Relaxed structures from a DFT study of the aqueous cleavage of the Ge-Ge bond of Ge(SiH3)2(OH)-GeH3 (a cluster model of SiGe) by F⁻; 3 further explicit waters

They can include metastable forms and fragments. Learned potentials proposed many of the starting structures.

The reactants' complex (1 F, 2 Ge, 16 H, 4 O and 2 Si atoms, charge -1, singlet), relaxed in B3LYP-D4 in a continuum of water:
25
pbc="F F F"
O 0.025 1.16 -1.084
Ge 0.799 -0.48 -0.78
Si 0.764 -1.484 -2.957
Si 3.038 -0.103 0.007
Ge -0.585 -1.741 0.802
F -0.545 2.395 1.11
O 0.69 1.416 3.172
O -2.898 1.326 1.297
O -2.708 0.806 -1.484
H -0.146 1.65 -0.227
H 1.379 -2.835 -2.894
H -0.635 -1.613 -3.439
H 1.529 -0.654 -3.925
H 3.727 -1.41 0.184
H 3.793 0.704 -0.988
H 3.036 0.618 1.305
H 0.123 -3.065 1.158
H -1.954 -2.071 0.174
H -0.825 -0.951 2.104
H 0.577 0.458 3.092
H 0.223 1.786 2.372
H -2.758 0.485 1.756
H -1.991 1.749 1.264
H -1.729 0.914 -1.484
H -2.929 0.94 -0.537

The products' complex (1 F, 2 Ge, 16 H, 4 O and 2 Si atoms, charge -1, singlet), relaxed in B3LYP-D4 in a continuum of water:
25
pbc="F F F"
O -2.817 -0.506 -1.891
Ge -1.395 -0.055 -0.815
Si -1.474 -1.16 1.308
Si 0.557 0.608 -2.025
Ge 2.429 0.496 1.69
F -0.708 -2.071 -1.457
O 1.542 -3.11 -0.677
O -0.446 3.422 0.826
O -2.093 1.677 -0.442
H -2.634 -1.405 -2.209
H -0.177 -1.802 1.628
H -2.526 -2.21 1.254
H -1.815 -0.218 2.409
H 0.403 0.183 -3.441
H 0.763 2.081 -1.998
H 1.765 -0.042 -1.461
H 2.641 0.656 3.206
H 3.377 1.439 0.929
H 2.713 -0.96 1.282
H 0.681 -2.697 -0.964
H 1.93 -2.461 -0.071
H 0.283 2.877 1.157
H -1.044 2.774 0.37
H -2.927 1.635 0.051
H 0.973 0.848 1.34

An intermediate (1 F, 2 Ge, 16 H, 4 O and 2 Si atoms, charge -1, singlet), relaxed in B3LYP-D4 in a continuum of water:
25
pbc="F F F"
O 0.365 1.946 0.012
Ge -0.526 0.971 -1.236
Si 0.745 -0.954 -1.911
Si -2.854 1.19 -0.716
Ge -1.735 -1.945 0.652
F -0.327 2.076 -2.699
O 0.109 0.453 2.337
O 2.643 -0.524 1.881
O 3.013 1.308 -0.128
H 1.346 1.812 -0.062
H 1.724 -0.515 -2.941
H -0.166 -1.957 -2.509
H 1.472 -1.53 -0.758
H -3.369 2.388 -1.437
H -3.599 -0.003 -1.177
H -3.024 1.398 0.741
H -2.263 -2.685 -0.657
H -3.105 -2.093 1.463
H -1.042 -3.24 1.287
H -0.453 -0.23 1.904
H 1.721 -0.235 2.104
H 2.531 -1.387 1.454
H 3.63 1.99 0.174
H 2.984 0.639 0.603
H 0.18 1.128 1.621

A reactant or product on its own (2 Ge, 10 H, 1 O and 2 Si atoms, singlet), relaxed in B3LYP-D4 in a continuum of water:
15
pbc="F F F"
O 1.771 1.108 -0.641
Ge 0.287 0.141 -0.099
Si 0.921 -2.104 -0.653
Si 0.048 0.493 2.266
Ge -1.637 0.952 -1.382
H 1.632 2.059 -0.512
H 2.165 -2.48 0.067
H -0.17 -3.029 -0.253
H 1.152 -2.228 -2.116
H 1.267 0.031 2.982
H -0.153 1.938 2.547
H -1.126 -0.265 2.771
H -2.907 0.175 -0.982
H -1.387 0.758 -2.891
H -1.862 2.452 -1.104

A reactant or product on its own (1 F, 1 Ge, 7 H, 1 O and 2 Si atoms, singlet), relaxed in B3LYP-D4 in a continuum of water:
12
pbc="F F F"
O -0.848 0.313 -1.93
Ge -0.339 -0.242 -0.282
F -1.429 -1.676 -0.009
Si -0.994 1.308 1.446
Si 1.84 -1.202 -0.611
H -1.659 0.847 -1.923
H -0.718 0.681 2.76
H -2.442 1.588 1.293
H -0.202 2.551 1.288
H 2.783 -0.117 -0.976
H 2.266 -1.853 0.65
H 1.742 -2.198 -1.706
